Relaxed structures: BaBi2F12

One point defect at a time was put into BaBi2F12: F vacancy (site 3 of 6); F vacancy (site 5 of 6). The perfect cell has 30 atoms. Its lattice was held, and the atoms relaxed.

BaBi2F12 (P-1), relaxed in rVV10:
{"group": "P-1", "cell": {"a": 5.026, "b": 5.04, "c": 9.162, "alpha": 102.08, "beta": 91.4, "gamma": 97.06}, "sites": [["Ba", "1g", 0, 0.5, 0.5], ["Bi", "2i", 0.4061, 0.8089, 0.2135], ["F", "2i", 0.1114, 0.9623, 0.355], ["F", "2i", 0.1644, 0.446, 0.2073], ["F", "2i", 0.2332, 0.9084, 0.0367], ["F", "2i", 0.2915, 0.3657, 0.8916], ["F", "2i", 0.3647, 0.8174, 0.7169], ["F", "2i", 0.4534, 0.2841, 0.5872]]}

BaBi2F12 (P-1), relaxed in r2SCAN+rVV10:
{"group": "P-1", "cell": {"a": 4.957, "b": 4.97, "c": 9.001, "alpha": 102.11, "beta": 91.42, "gamma": 97.22}, "sites": [["Ba", "1g", 0, 0.5, 0.5], ["Bi", "2i", 0.4048, 0.8083, 0.2122], ["F", "2i", 0.1117, 0.9605, 0.3519], ["F", "2i", 0.1667, 0.4467, 0.2056], ["F", "2i", 0.2351, 0.9062, 0.0352], ["F", "2i", 0.2933, 0.3643, 0.8908], ["F", "2i", 0.3691, 0.8193, 0.7177], ["F", "2i", 0.4554, 0.2808, 0.5888]]}

A neutral F vacancy (site 3 of 6) in BaBi2F12 (P-1), 30-atom cell, spin-polarized, relaxed in r2SCAN+D3(BJ):
29
Lattice="-3.2601 5.7034 0.7989 -6.4908 -3.7352 0.3325 2.6229 -1.5574 8.5366" pbc="T T T"
F -3.423 -1.467 0.599
F -1.919 3.049 0.884
F -1.359 0.151 1.065
F -6.339 1.113 1.61
F -5.813 -1.596 1.915
F -4.287 3.07 2.229
Bi -2.234 -1.266 2.263
F -3.455 0.299 2.613
Bi -7.127 -0.307 2.902
F -8.543 1.221 3.1
F -3.328 -2.624 3.178
F -1.042 -0.819 3.758
F -5.775 0.256 4.308
F -5.749 -2.556 4.732
F -3.987 2.061 4.906
F -3.406 -0.831 5.326
F -1.747 3.691 5.317
F -3.185 -3.71 5.845
F -1.524 1.002 6.149
Bi -4.486 -2.224 6.212
F -0.829 -1.856 6.433
Bi -2.851 2.486 6.449
F 1.142 0.058 7.04
F -5.703 -0.903 7.107
F -3.712 1.086 7.669
F -3.264 -2.005 7.85
F -1.664 2.816 8.075
Ba -1.28 -0.198 8.64
Ba -6.099 0.821 9.243

A neutral F vacancy (site 3 of 6) in BaBi2F12 (P-1), 30-atom cell, spin-polarized, relaxed in rVV10:
29
Lattice="-3.2845 5.7445 0.804 -6.5319 -3.7575 0.3313 2.6481 -1.5708 8.6293" pbc="T T T"
F -3.461 -1.475 0.586
F -1.943 3.069 0.89
F -1.368 0.179 1.06
F -6.359 1.163 1.606
F -5.831 -1.629 1.952
Bi -2.248 -1.275 2.292
F -4.287 3.081 2.252
F -3.498 0.324 2.648
Bi -7.158 -0.283 2.939
F -8.618 1.267 3.137
F -3.36 -2.668 3.226
F -1.031 -0.804 3.817
F -5.775 0.255 4.393
F -5.811 -2.582 4.763
F -4.037 2.063 4.931
F -1.734 3.697 5.307
F -3.401 -0.822 5.369
F -3.198 -3.766 5.898
F -1.513 0.981 6.21
Bi -4.517 -2.236 6.271
F -0.849 -1.848 6.487
Bi -2.868 2.5 6.5
F 1.141 0.034 7.131
F -5.757 -0.888 7.19
F -3.744 1.072 7.756
F -3.265 -2.027 7.949
F -1.66 2.842 8.166
Ba -1.28 -0.198 8.732
Ba -6.136 0.835 9.335

A neutral F vacancy (site 3 of 6) in BaBi2F12 (P-1), 30-atom cell, spin-polarized, relaxed in r2SCAN+rVV10:
29
Lattice="-3.2339 5.6565 0.7896 -6.4484 -3.7102 0.329 2.6071 -1.5469 8.4754" pbc="T T T"
F -3.382 -1.468 0.584
F -1.882 3.044 0.849
F -1.347 0.175 1.078
F -6.281 1.119 1.62
F -5.74 -1.579 1.903
F -4.22 3.047 2.218
Bi -2.214 -1.261 2.262
F -3.449 0.292 2.608
Bi -7.074 -0.318 2.893
F -8.495 1.203 3.096
F -3.307 -2.628 3.166
F -1.031 -0.807 3.762
F -5.731 0.243 4.306
F -5.715 -2.547 4.658
F -3.945 2.053 4.827
F -3.375 -0.816 5.278
F -1.727 3.699 5.297
F -3.137 -3.686 5.789
Bi -4.46 -2.217 6.146
F -1.498 0.997 6.079
F -0.862 -1.854 6.392
Bi -2.836 2.466 6.392
F -5.697 -0.911 7.035
F 1.129 0.025 6.961
F -3.696 1.044 7.589
F -3.265 -1.993 7.802
F -1.668 2.774 8.037
Ba -1.27 -0.199 8.576
Ba -6.054 0.797 9.168
